Relaxed surfaces of Sr5Nb14O28 (P-6)

Miller indices refer to the conventional cell with roughly a = 7.8 Å, c = 12.7 Å. A slab's termination, or an adsorbate's site, needn't be the most stable one. Unless it was free, the lattice is the bulk crystal's, which may come from another functional.

A (12-31) slab (70 Nb, 140 O and 25 Sr atoms), relaxed in r2SCAN with the first 79 atoms held:
235
Lattice="14.8286 0 0 4.4819 17.9595 0 0 0 27.8074" pbc="T T F"
O 4.283 5.843 12.034
O 2.642 8.356 12.021
O 16.077 10.991 12.034
O 14.616 13.527 12.033
O 13.163 16.168 12.034
O 7.165 0.71 12.062
O 5.732 3.302 12.096
Sr 12.155 14.049 12.212
O 9.286 1.934 12.522
Sr 1.98 5.845 12.52
O 4.806 9.603 12.53
O 3.378 12.179 12.548
O 15.298 17.358 12.52
O 7.838 4.548 12.569
O 6.389 7.064 12.567
O 16.712 14.772 12.55
Nb 1.214 0.694 12.743
Nb 14.559 3.272 12.736
Nb 13.09 5.836 12.74
Nb 11.611 8.393 12.727
Nb 10.138 10.962 12.738
Nb 8.658 13.532 12.733
Nb 7.13 16.068 12.725
Sr 15.002 8.853 12.833
O 14.121 1.303 13.297
O 12.69 3.895 13.322
O 11.143 6.452 13.346
O 9.694 8.968 13.344
O 6.782 14.14 13.348
O 8.297 11.614 13.351
O 5.288 16.733 13.35
Sr 9.827 17.622 13.359
O 1.389 2.55 13.806
Sr 8.621 6.675 13.778
O 11.819 10.185 13.806
O 8.884 15.39 13.828
O 7.423 17.926 13.828
O 14.8 5.109 13.857
O 13.268 7.644 13.867
O 10.461 12.861 13.859
Nb 8.041 1.216 13.993
Nb 6.522 3.752 13.991
Nb 5.038 6.33 13.983
Nb 3.556 8.886 13.984
Nb 16.919 11.451 13.975
Nb 15.432 14.012 13.982
Nb 13.952 16.583 13.977
O 5.996 1.726 14.546
O 4.542 4.367 14.547
O 14.973 12.002 14.547
O 13.332 14.515 14.534
O 11.939 17.15 14.546
O 3.026 6.869 14.575
O 16.422 9.461 14.608
Sr 3.534 2.248 14.724
O 6.677 5.557 15.032
O 5.148 8.093 15.035
Sr 12.67 12.003 15.033
O 15.496 15.762 15.043
O 9.586 0.378 15.061
O 8.092 2.971 15.063
O 3.699 10.706 15.082
O 17.079 13.223 15.08
Nb 14.866 1.731 15.246
Nb 13.339 4.267 15.238
Nb 10.42 9.431 15.248
Nb 7.472 14.551 15.24
Nb 11.904 6.852 15.256
Nb 8.951 11.995 15.253
Sr 10.864 15.012 15.345
Nb 5.999 17.12 15.251
O 9.983 7.461 15.809
O 8.551 10.054 15.835
O 12.99 2.339 15.861
O 11.496 4.932 15.863
Sr 16.035 5.821 15.872
O 7.004 12.61 15.859
O 5.555 15.127 15.856
O 18.987 17.773 15.863
O 12.648 7.279 6.569
Nb 13.778 6.233 7.748
Nb 2.146 1.171 7.826
Nb 15.363 3.751 7.797
Sr 3.367 5.238 7.815
Nb 12.237 8.777 7.773
Nb 10.811 11.405 7.822
Nb 9.417 13.967 7.772
Nb 8.023 16.576 7.831
Sr 12.372 15.25 8.14
O 15.056 1.818 8.204
O 10.44 9.375 8.221
O 13.45 4.393 8.298
O 8.899 12.019 8.328
O 7.512 14.589 8.315
O 6.162 17.223 8.295
O 15.712 5.63 8.647
O 14.041 8.129 8.649
O 12.532 10.679 8.71
O 11.177 13.251 8.727
O 9.869 15.83 8.656
O 3.867 0.519 8.794
O 2.362 3.105 8.764
Nb 4.419 9.34 9.035
Nb 8.863 1.68 9.085
Nb 7.362 4.18 9.067
Nb 5.875 6.843 9.053
Nb 17.746 11.983 9.065
Nb 16.349 14.558 9.094
Nb 14.872 17.138 9.052
Sr 6.49 12.465 9.15
O 12.861 17.565 9.338
O 5.333 4.806 9.436
O 3.859 7.318 9.374
O 17.28 9.984 9.434
O 6.811 2.22 9.497
O 15.837 12.611 9.496
O 14.36 15.113 9.482
Sr 16.226 7.839 9.667
O 7.516 6.024 9.91
O 18.031 13.744 9.944
Sr 10.506 17.83 9.905
O 8.979 3.476 10.02
O 6.011 8.643 9.989
O 4.607 11.189 9.985
O 16.528 16.403 10.043
O 10.555 0.954 10.066
Nb 0.914 2.24 10.223
Sr 4.294 2.739 10.247
Nb 14.257 4.798 10.246
Nb 11.212 9.868 10.234
Nb 9.814 12.48 10.244
Nb 8.369 15.086 10.247
Nb 12.777 7.368 10.262
Nb 6.843 17.622 10.263
Sr 13.983 11.467 10.504
O 0.431 0.289 10.822
O 13.811 2.81 10.818
O 12.401 5.463 10.825
O 10.902 7.926 10.838
O 7.901 13.114 10.838
O 6.472 15.661 10.801
O 9.376 10.558 10.851
O 2.578 1.487 11.329
O 1.122 4.033 11.282
O 14.617 6.71 11.31
O 13.03 9.25 11.258
O 11.563 11.755 11.267
O 10.024 14.349 11.278
O 8.595 16.924 11.327
Sr 12.764 0.536 11.412
Nb 9.163 0.157 11.5
Nb 7.692 2.734 11.52
Nb 6.208 5.288 11.478
Nb 4.722 7.838 11.501
Nb 3.238 10.41 11.482
Nb 16.655 13.018 11.52
Nb 15.14 15.553 11.477
Sr 4.501 12.858 16.19
O 1.811 0.996 16.298
O 15.086 3.587 16.293
O 13.59 6.133 16.324
Nb 6.766 2.222 16.425
Nb 5.277 4.745 16.419
Nb 3.886 7.334 16.445
O 12.01 8.679 16.366
O 10.651 11.227 16.354
Nb 15.741 12.465 16.436
O 9.078 13.807 16.36
O 7.643 16.316 16.359
Nb 17.215 9.869 16.522
Nb 14.222 15.018 16.481
Nb 12.71 17.614 16.486
O 3.342 5.251 16.703
O 4.692 2.764 16.782
O 6.318 0.297 17.045
O 16.7 7.856 17.002
Sr 11.089 1.184 17.137
O 15.302 10.542 17.13
O 13.76 12.986 17.066
O 12.275 15.641 17.111
Sr 14.181 8.397 17.446
O 8.42 1.502 17.532
O 17.417 11.721 17.505
O 15.843 14.224 17.503
O 14.393 16.874 17.491
O 6.825 3.942 17.685
O 5.369 6.454 17.738
O 3.921 8.936 17.688
Nb 0.374 0.238 17.786
Nb 13.835 2.813 17.803
Nb 12.195 5.295 17.771
Nb 10.629 7.768 17.818
Nb 9.112 10.419 17.808
Nb 7.777 12.95 17.842
Nb 6.183 15.637 17.848
Sr 4.06 0.405 17.867
O 8.829 8.49 17.966
O 5.92 13.634 18.049
O 13.355 0.93 18.185
O 11.928 3.372 18.189
O 4.458 16.251 18.233
O 10.394 5.958 18.333
O 7.451 11.137 18.448
Sr 2.389 3.828 18.461
Sr 12.036 11.752 18.621
O 0.687 2.091 18.651
O 14.011 4.691 18.718
O 10.834 9.668 18.651
O 9.607 12.383 18.702
O 7.975 14.79 18.694
O 6.55 17.423 18.686
O 12.519 7.127 18.761
Nb 13.127 16.126 18.977
Nb 7.43 0.681 19.116
O 2.848 6.214 19.141
Nb 2.55 8.299 19.145
Nb 16.21 11.205 19.116
Nb 14.659 13.757 19.079
O 5.653 1.758 19.289
O 12.593 14.117 19.399
O 11.182 16.804 19.444
Nb 6.433 3.595 19.522
Nb 4.809 6.202 19.544
O 15.54 7.92 19.457
O 14.347 11.64 19.468
O 4.449 4.192 19.571
Sr 10.141 14.652 19.589
O 16.462 12.929 19.713
O 13.401 17.887 19.947
O 14.719 15.365 19.981
O 7.829 2.572 20.102
O 4.282 7.84 20.244
O 17.099 9.929 20.206
O 6.433 5.393 20.297
Sr 14.096 6.374 20.327

A (12-30) slab (56 Nb, 112 O and 20 Sr atoms), relaxed in r2SCAN with the first 78 atoms held:
188
Lattice="12.5904 0 0 0 20.7268 0 0 0 25.1278" pbc="T T F"
O 1.946 0.028 11.145
O 10.644 0.028 11.145
O 1.946 2.932 11.142
O 4.438 2.925 11.106
O 8.153 2.925 11.106
O 10.644 2.932 11.142
O 2.056 5.922 11.127
O 4.605 5.922 11.127
O 7.986 5.922 11.127
O 10.534 5.922 11.127
O 2.004 8.866 11.135
O 4.496 8.9 11.118
O 8.094 8.9 11.118
O 10.586 8.866 11.135
O 4.496 11.827 11.117
O 8.094 11.827 11.117
O 2.004 11.859 11.137
O 10.586 11.859 11.137
O 1.946 14.806 11.094
O 4.438 14.841 11.106
O 8.153 14.841 11.106
O 10.644 14.806 11.094
O 2.004 17.767 11.109
O 4.496 17.765 11.147
O 8.094 17.765 11.147
O 10.586 17.767 11.109
O 4.438 0 11.169
O 8.153 0 11.169
Sr 6.295 13.508 11.666
Sr 0 1.48 11.982
Sr 6.295 4.076 11.981
Sr 6.295 7.584 12.299
Nb 3.169 2.97 12.837
Nb 9.421 2.97 12.837
Nb 3.177 5.925 12.84
Nb 9.413 5.925 12.84
Nb 3.169 8.879 12.829
Nb 9.421 8.879 12.829
Nb 3.177 11.84 12.838
Nb 9.413 11.84 12.838
Nb 3.177 14.806 12.833
Nb 9.413 14.806 12.833
Nb 3.119 17.766 12.837
Sr 6.295 17.766 12.837
Nb 9.471 17.766 12.837
Nb 3.169 20.722 12.844
Nb 9.421 20.722 12.844
O 1.946 1.482 13.658
O 4.438 1.517 13.671
O 8.153 1.517 13.671
O 10.644 1.482 13.658
O 2.004 4.443 13.673
O 4.496 4.441 13.711
O 8.094 4.441 13.711
O 10.586 4.443 13.673
O 1.946 7.43 13.709
O 4.438 7.402 13.733
O 8.153 7.402 13.733
O 10.644 7.43 13.709
O 1.946 10.334 13.707
O 4.438 10.327 13.67
O 8.153 10.327 13.67
O 10.644 10.334 13.707
O 2.056 13.324 13.691
O 4.605 13.324 13.691
O 7.986 13.324 13.691
O 10.534 13.324 13.691
O 2.004 16.269 13.699
O 4.496 16.303 13.682
O 8.094 16.303 13.682
O 10.586 16.269 13.699
O 4.496 19.229 13.681
O 8.094 19.229 13.681
O 2.004 19.262 13.702
O 10.586 19.262 13.702
Sr 6.295 0.184 14.23
Sr 0 8.883 14.546
Sr 6.295 11.478 14.545
O 2.611 10.44 6.618
O 9.979 10.44 6.618
O 2.48 7.392 6.691
O 10.11 7.392 6.691
Sr 6.295 2.893 7.166
Nb 3.112 8.921 7.721
Nb 9.479 8.921 7.721
Nb 3.192 2.93 7.823
Nb 9.398 2.93 7.823
Nb 3.033 5.936 7.823
Nb 9.557 5.936 7.823
Nb 3.027 11.884 7.823
Nb 9.563 11.884 7.823
Nb 3.163 14.782 7.848
Nb 9.428 14.782 7.848
Nb 3.138 17.806 7.849
Nb 9.452 17.806 7.849
Nb 3.245 20.712 7.825
Nb 9.345 20.712 7.825
O 2.022 1.469 8.51
O 4.578 1.503 8.544
O 8.012 1.503 8.544
O 10.568 1.469 8.51
O 4.537 4.426 8.486
O 8.053 4.426 8.486
O 1.951 4.49 8.485
O 10.639 4.49 8.485
O 4.399 7.429 8.46
O 8.191 7.429 8.46
O 4.343 10.384 8.537
O 8.247 10.384 8.537
O 4.375 13.318 8.541
O 8.216 13.318 8.541
O 1.893 16.234 8.524
O 10.697 16.234 8.524
O 4.417 16.284 8.473
O 8.173 16.284 8.473
O 4.555 19.23 8.544
O 8.035 19.23 8.544
O 1.989 19.273 8.541
O 10.601 19.273 8.541
O 1.829 13.338 8.553
O 10.762 13.338 8.553
Sr 6.295 6.089 9.11
Sr 6.295 17.448 9.294
Sr 0 14.856 9.626
Sr 6.295 0.153 9.652
Sr 6.295 10.412 9.931
Nb 3.194 1.475 10.292
Nb 9.397 1.475 10.292
Nb 3.192 4.439 10.303
Nb 9.398 4.439 10.303
Nb 3.189 7.401 10.307
Nb 9.402 7.401 10.307
Nb 3.098 10.356 10.308
Nb 9.493 10.356 10.308
Nb 3.171 13.309 10.301
Nb 9.42 13.309 10.301
Nb 3.177 16.298 10.295
Nb 9.414 16.298 10.295
Nb 3.166 19.257 10.321
Nb 9.424 19.257 10.321
Sr 6.295 14.907 14.985
Sr 0 16.359 15.291
Sr 6.295 4.475 15.417
Nb 3.182 7.446 15.423
Nb 9.409 7.446 15.423
Nb 3.148 10.388 15.443
Nb 9.442 10.388 15.443
Nb 3.213 16.264 15.444
Nb 9.378 16.264 15.444
Nb 3.217 19.217 15.418
Nb 9.373 19.217 15.418
Nb 3.18 1.429 15.471
Nb 9.41 1.429 15.471
Nb 3.053 4.56 15.479
Nb 9.538 4.56 15.479
Nb 3.074 13.304 15.478
Nb 9.516 13.304 15.478
O 2.072 2.933 15.942
O 10.519 2.933 15.942
O 4.405 11.849 16.036
O 8.185 11.849 16.036
O 1.902 14.893 16.019
O 10.688 14.893 16.019
O 4.528 5.973 16.136
O 8.062 5.973 16.136
O 1.963 8.869 16.064
O 4.44 8.89 16.097
O 8.15 8.89 16.097
O 10.627 8.869 16.064
O 1.966 11.841 16.069
O 10.625 11.841 16.069
O 2.019 17.756 16.058
O 4.516 17.765 16.082
O 8.075 17.765 16.082
O 10.571 17.756 16.058
O 4.566 2.87 16.176
O 8.024 2.87 16.176
O 2.029 5.927 16.174
O 10.561 5.927 16.174
O 4.331 14.793 16.192
O 8.259 14.793 16.192
O 4.761 20.683 16.171
O 7.83 20.683 16.171
O 2.239 0.006 16.273
O 10.351 0.006 16.273
Sr 6.295 7.698 16.841
Sr 6.295 18.785 17.083
Sr 6.295 1.619 17.248

A (10-10) slab (28 Nb, 56 O and 10 Sr atoms), relaxed in r2SCAN with the first 33 atoms held:
94
Lattice="7.834 0 0 0 12.5904 0 0 0 28.3316" pbc="T T F"
O 0.564 2.004 11.886
O 0.554 4.496 11.923
O 0.554 8.094 11.923
O 0.564 10.586 11.886
Nb 5.038 3.169 12.559
Nb 5.038 9.421 12.559
O 3.367 1.946 12.842
O 3.33 4.438 12.842
O 3.33 8.153 12.842
O 3.367 10.644 12.842
Nb 0 3.119 13.519
Sr 0 6.295 13.519
Nb 0 9.471 13.519
O 6.137 2.004 13.847
O 6.175 4.496 13.838
Sr 4.406 6.295 13.807
O 6.175 8.094 13.838
O 6.137 10.586 13.847
Nb 2.798 3.177 14.484
Nb 2.798 9.413 14.484
O 1.132 2.004 14.825
O 1.106 4.496 14.797
O 1.106 8.094 14.797
O 1.132 10.586 14.825
Nb 5.599 3.177 15.46
Nb 5.599 9.413 15.46
O 3.917 2.056 15.781
O 3.917 4.605 15.781
O 3.917 7.986 15.781
O 3.917 10.534 15.781
Sr 1.962 6.295 16.344
Nb 0.566 3.169 16.421
Nb 0.566 9.421 16.421
O 0.598 2.515 7.236
O 0.598 10.076 7.236
Nb 6.65 2.995 7.922
Nb 6.65 9.596 7.922
O 5.205 4.335 8.126
O 5.205 8.255 8.126
O 5.335 1.764 8.287
O 5.335 10.826 8.287
Nb 1.566 2.988 8.823
Nb 1.566 9.602 8.823
O 0.059 4.46 9.011
O 0.059 8.13 9.011
Sr 5.89 6.295 9.257
Nb 4.539 3.113 9.669
Nb 4.539 9.477 9.669
O 2.815 4.358 9.829
O 2.815 8.233 9.829
O 2.761 1.848 9.901
O 2.761 10.743 9.901
Sr 1.455 6.295 10.211
Nb 7.28 3.176 10.678
Nb 7.28 9.414 10.678
O 5.575 4.44 10.919
O 5.575 8.151 10.919
O 5.583 1.925 10.979
O 5.583 10.666 10.979
Sr 3.967 0 11.422
Nb 2.242 3.174 11.601
Nb 2.242 9.417 11.601
O 6.752 4.448 16.724
O 6.752 8.142 16.724
O 6.718 1.954 16.774
O 6.718 10.637 16.774
Sr 5.396 6.295 17.258
Nb 3.371 3.187 17.364
Nb 3.371 9.404 17.364
O 1.677 1.955 17.725
O 1.695 4.426 17.728
O 1.695 8.165 17.728
O 1.677 10.635 17.725
Sr 0.046 0 17.928
Nb 6.217 3.197 18.344
Nb 6.217 9.393 18.344
O 4.522 4.495 18.812
O 4.522 8.096 18.812
O 4.541 2.026 18.891
O 4.541 10.565 18.891
Nb 1.017 3.195 19.27
Nb 1.017 9.395 19.27
O 7.332 1.949 19.449
O 7.332 10.642 19.449
O 7.317 4.528 19.467
O 7.317 8.063 19.467
Nb 3.588 3.009 20.233
Nb 3.588 9.581 20.233
O 2.305 4.571 20.482
Sr 4.047 6.295 20.46
O 2.305 8.02 20.482
O 2.149 1.962 20.552
Sr 0.505 6.295 20.638
O 2.149 10.629 20.552

A (11-21) slab (42 Nb, 84 O and 15 Sr atoms), relaxed in r2SCAN with the first 51 atoms held:
141
Lattice="13.5689 0 0 6.7844 13.1856 0 0 0 26.5034" pbc="T T F"
O 1.3 2.231 11.323
O 7.068 6.126 11.306
Nb 7.429 0.874 11.44
O 10.002 8.608 11.52
O 15.83 12.822 11.645
Nb 16.151 7.325 11.697
O 11.985 2.085 11.792
O 4.204 5.895 11.854
Nb 4.523 0.651 11.961
O 7.1 8.511 12.028
Nb 13.248 7.17 12.222
O 12.94 12.605 12.169
O 9.046 2.07 12.402
O 14.869 5.778 12.427
Nb 1.622 0.531 12.516
O 17.764 8.285 12.559
O 10.002 12.436 12.711
Nb 10.342 6.993 12.762
O 6.12 1.802 12.898
Sr 4.523 3.684 12.904
O 11.985 5.632 12.896
Nb 12.268 0.366 13.046
O 14.837 8.162 13.149
O 7.1 12.228 13.185
Nb 7.429 6.828 13.293
O 3.245 1.637 13.426
Sr 11.02 3.538 13.372
O 9.046 5.298 13.407
Nb 9.367 0.207 13.584
O 11.985 8 13.671
O 17.764 12.113 13.75
Nb 4.523 6.716 13.848
O 13.852 1.416 13.942
O 6.12 5.237 13.967
Nb 6.464 0.037 14.105
O 9.046 7.732 14.164
Sr 7.635 3.249 14.303
O 14.837 11.879 14.306
Nb 15.19 6.5 14.374
O 10.988 1.295 14.526
O 3.245 5.073 14.495
Nb 10.342 13.061 14.65
O 6.156 7.613 14.718
Sr 1.698 3.101 14.778
Sr 13.569 9.695 14.774
O 11.985 11.717 14.827
Nb 12.268 6.336 14.903
O 13.852 4.963 15.046
O 8.085 1.067 15.063
Nb 7.429 12.896 15.18
O 16.786 7.445 15.26
O 4.797 8.645 7.526
O 6.888 0.641 7.932
O 2.05 0.816 7.934
Nb 14.282 2.054 7.908
O 15.434 8.29 8.024
O 4.643 2.552 8.214
O 10.785 7.211 8.224
Nb 9.37 8.574 8.215
O 12.883 0.624 8.314
Nb 11.255 1.732 8.333
O 8.018 7.026 8.618
Nb 6.414 8.285 8.568
Sr 11.256 4.997 8.729
Nb 8.479 1.362 8.778
O 1.945 3.252 8.849
O 10.038 0.231 9.012
Nb 17.167 8.16 9.01
O 10.689 9.61 9.045
Nb 5.559 1.302 9.148
O 12.796 2.99 9.16
O 5.117 6.73 9.182
Sr 4.041 4.56 9.299
O 7.923 9.382 9.425
O 10 2.796 9.545
Nb 14.382 7.985 9.623
O 15.88 6.482 9.741
O 4.178 0.111 9.846
Nb 2.552 1.39 9.885
O 7.105 2.48 9.917
O 12.928 6.492 10.04
O 5.166 9.175 9.991
Nb 11.232 7.969 10.13
Nb 13.227 1.199 10.393
O 15.894 8.961 10.438
O 8.057 13.058 10.542
Sr 14.281 4.449 10.564
Nb 8.354 7.642 10.646
O 10.045 6.231 10.712
O 12.992 8.867 10.693
O 4.107 2.452 10.814
Sr 8.474 4.24 10.937
Nb 10.358 1.019 10.955
O 18.756 12.852 11.089
Nb 5.468 7.458 11.187
Sr 6.749 10.841 11.169
Nb 9.4 6.124 15.393
O 9.03 11.634 15.406
O 5.184 0.925 15.528
O 10.985 4.687 15.578
Nb 18.077 12.702 15.688
O 13.88 7.336 15.807
Nb 6.434 5.972 15.938
O 6.147 11.405 15.914
O 2.21 0.864 16.091
O 8.057 4.55 16.151
O 10.983 7.087 16.332
Nb 15.07 12.589 16.257
Nb 3.427 5.854 16.513
O 16.756 11.22 16.54
O 12.9 0.648 16.649
Sr 6.783 9.13 16.69
Sr 11.267 2.492 16.768
O 5.145 4.542 16.847
O 8.096 6.948 16.841
O 13.884 11.145 16.817
Nb 12.237 12.376 16.793
O 2.197 4.185 16.965
Nb 14.223 5.657 17.026
O 9.967 0.368 17.336
Nb 9.426 12.229 17.33
O 10.943 11.014 17.364
Sr 5.199 2.222 17.521
O 12.961 4.017 17.538
Nb 11.417 5.556 17.54
O 5.374 6.911 17.543
O 7.042 0.462 17.569
O 15.812 6.569 17.84
Nb 6.584 12.165 17.84
Nb 8.437 5.244 17.935
O 8.022 10.811 17.878
O 4.143 0.223 18.024
Sr 14.653 2.246 17.989
O 9.938 3.948 18.302
Nb 17.423 11.682 18.262
O 12.833 6.447 18.35
O 18.876 10.572 18.469
O 1.223 0.023 18.643
Nb 5.842 5.358 18.606
Sr 8.555 1.817 18.845
O 6.932 3.727 18.842

A (12-31) slab (70 Nb, 140 O and 25 Sr atoms), relaxed in r2SCAN with the first 87 atoms held:
235
Lattice="14.8286 0 0 4.4819 17.9595 0 0 0 28.0707" pbc="T T F"
O 4.283 5.843 12.034
O 2.642 8.356 12.021
O 16.077 10.991 12.034
O 14.616 13.527 12.033
O 13.163 16.168 12.034
O 7.165 0.71 12.062
O 5.732 3.302 12.096
Sr 12.155 14.049 12.212
O 9.286 1.934 12.522
Sr 1.98 5.845 12.52
O 4.806 9.603 12.53
O 3.378 12.179 12.548
O 15.298 17.358 12.52
O 7.838 4.548 12.569
O 6.389 7.064 12.567
O 16.712 14.772 12.55
Nb 1.214 0.694 12.743
Nb 14.559 3.272 12.736
Nb 13.09 5.836 12.74
Nb 11.611 8.393 12.727
Nb 10.138 10.962 12.738
Nb 8.658 13.532 12.733
Nb 7.13 16.068 12.725
Sr 15.002 8.853 12.833
O 14.121 1.303 13.297
O 12.69 3.895 13.322
O 11.143 6.452 13.346
O 9.694 8.968 13.344
O 6.782 14.14 13.348
O 8.297 11.614 13.351
O 5.288 16.733 13.35
Sr 9.827 17.622 13.359
O 1.389 2.55 13.806
Sr 8.621 6.675 13.778
O 11.819 10.185 13.806
O 8.884 15.39 13.828
O 7.423 17.926 13.828
O 14.8 5.109 13.857
O 13.268 7.644 13.867
O 10.461 12.861 13.859
Nb 8.041 1.216 13.993
Nb 6.522 3.752 13.991
Nb 5.038 6.33 13.983
Nb 3.556 8.886 13.984
Nb 16.919 11.451 13.975
Nb 15.432 14.012 13.982
Nb 13.952 16.583 13.977
O 5.996 1.726 14.546
O 4.542 4.367 14.547
O 14.973 12.002 14.547
O 13.332 14.515 14.534
O 11.939 17.15 14.546
O 3.026 6.869 14.575
O 16.422 9.461 14.608
Sr 3.534 2.248 14.724
O 6.677 5.557 15.032
O 5.148 8.093 15.035
Sr 12.67 12.003 15.033
O 15.496 15.762 15.043
O 9.586 0.378 15.061
O 8.092 2.971 15.063
O 3.699 10.706 15.082
O 17.079 13.223 15.08
Nb 14.866 1.731 15.246
Nb 13.339 4.267 15.238
Nb 10.42 9.431 15.248
Nb 7.472 14.551 15.24
Nb 11.904 6.852 15.256
Nb 8.951 11.995 15.253
Sr 10.864 15.012 15.345
Nb 5.999 17.12 15.251
O 9.983 7.461 15.809
O 8.551 10.054 15.835
O 12.99 2.339 15.861
O 11.496 4.932 15.863
Sr 16.035 5.821 15.872
O 7.004 12.61 15.859
O 5.555 15.127 15.856
O 18.987 17.773 15.863
O 15.092 3.589 16.341
O 13.631 6.125 16.34
O 12.078 8.709 16.318
Sr 4.482 12.834 16.291
O 7.68 16.343 16.318
O 1.84 1.06 16.372
O 10.661 11.267 16.37
O 9.13 13.803 16.38
O 11.701 10.139 6.452
O 9.852 12.525 6.52
O 12.487 7.154 6.72
Nb 12.386 8.849 7.644
Nb 10.972 11.455 7.714
Nb 2.084 1.222 7.834
Nb 15.433 3.729 7.808
Nb 13.78 6.16 7.781
Nb 9.329 13.85 7.797
Nb 7.804 16.592 7.863
Sr 3.356 5.285 7.964
O 17.757 13.656 8.023
O 7.527 14.547 8.006
O 7.365 5.879 8.053
O 15.023 1.817 8.288
O 13.468 4.342 8.301
O 6.035 17.226 8.341
O 14.089 8.081 8.602
O 9.56 15.822 8.64
O 15.727 5.597 8.743
O 11.046 13.224 8.727
O 3.798 0.456 8.816
O 2.384 3.103 8.819
O 12.584 10.647 8.758
Nb 5.98 6.822 9.049
Nb 8.867 1.692 9.102
Nb 7.407 4.218 9.061
Nb 4.45 9.412 9.107
Nb 3.01 12.013 9.052
Nb 16.421 14.597 9.104
Nb 14.838 17.073 9.083
O 3.88 7.371 9.407
O 6.83 2.174 9.519
O 5.359 4.789 9.468
O 17.303 10.002 9.458
O 15.902 12.607 9.536
O 14.442 15.114 9.514
O 12.906 17.658 9.488
Sr 16.238 7.858 9.675
Sr 10.579 17.607 9.84
O 10.57 0.919 10.031
O 8.984 3.534 10.013
O 6.055 8.592 10.015
O 16.57 16.38 10.048
O 4.608 11.266 10.069
Nb 0.915 2.24 10.248
Sr 4.368 2.637 10.219
Nb 11.192 9.855 10.201
Nb 9.749 12.441 10.226
Nb 8.275 14.99 10.246
Nb 14.27 4.796 10.255
Nb 12.779 7.351 10.261
Nb 6.79 17.601 10.275
Sr 13.973 11.514 10.484
O 0.408 0.28 10.843
O 13.806 2.82 10.826
O 12.388 5.47 10.831
O 10.892 7.924 10.843
O 9.366 10.518 10.846
O 7.815 13.054 10.847
O 6.367 15.545 10.831
O 13.025 9.247 11.238
O 11.541 11.755 11.229
O 9.982 14.334 11.233
O 2.585 1.457 11.33
O 1.119 4.035 11.3
O 14.616 6.715 11.322
O 8.555 16.849 11.284
Sr 12.746 0.567 11.411
Nb 9.168 0.163 11.5
Nb 7.689 2.735 11.521
Nb 6.197 5.283 11.505
Nb 4.733 7.826 11.483
Nb 3.212 10.397 11.479
Nb 16.616 13.011 11.515
Sr 5.449 13.163 11.539
Nb 15.147 15.546 11.488
Nb 6.745 2.215 16.42
Nb 5.308 4.758 16.413
Nb 15.731 12.484 16.446
Nb 3.903 7.345 16.506
Nb 17.198 9.91 16.509
Nb 14.216 15.031 16.49
Nb 12.699 17.608 16.489
O 4.718 2.781 16.73
O 6.309 0.286 17.02
O 3.376 5.284 16.99
O 16.709 7.873 17.021
Sr 11.041 1.208 17.087
Sr 14.256 8.404 17.142
O 15.227 10.572 17.069
O 13.747 12.996 17.066
O 12.26 15.629 17.096
O 14.353 16.874 17.541
O 8.389 1.492 17.565
O 5.474 6.421 17.62
O 3.922 9.118 17.608
O 17.317 11.721 17.551
O 15.807 14.203 17.562
O 6.774 3.894 17.694
Nb 0.311 0.187 17.794
Nb 13.795 2.76 17.811
Nb 12.224 5.321 17.796
Nb 10.753 7.845 17.832
Nb 9.063 10.501 17.809
Nb 7.782 13.087 17.786
Nb 6.239 15.594 17.793
Sr 2.589 3.026 18.043
O 8.98 8.56 18.041
O 11.885 3.394 18.119
O 4.445 16.242 18.134
O 13.262 0.893 18.16
O 5.93 13.652 18.195
Sr 8.839 17.556 18.239
O 7.407 11.134 18.292
Sr 11.922 11.957 18.382
O 10.522 6.074 18.459
O 6.508 17.428 18.644
O 0.546 2.022 18.749
O 13.947 4.649 18.671
O 8.057 14.94 18.707
O 12.713 7.266 18.795
O 11.089 9.678 18.801
O 9.535 12.378 18.751
Nb 2.621 8.335 18.989
Nb 13.024 16.108 18.974
Nb 7.344 0.707 19.115
Nb 16.03 10.882 19.084
Nb 14.577 13.696 19.112
Nb 4.332 6.043 19.187
O 5.515 1.601 19.274
O 2.27 6.311 19.36
O 15.32 8.694 19.385
O 12.487 14.105 19.417
O 11.02 16.737 19.371
Nb 6.207 3.578 19.507
O 4.188 4.028 19.458
O 14.021 11.337 19.514
O 16.141 12.695 19.727
Sr 10.099 14.547 19.845
Sr 14.884 6.258 19.968
O 14.64 15.295 19.989
O 13.21 17.801 20.046
O 7.641 2.546 20.096
O 6.123 5.339 20.097
O 4.222 7.675 20.069
O 2.523 10.035 20.088
Sr 13.008 9.283 20.179
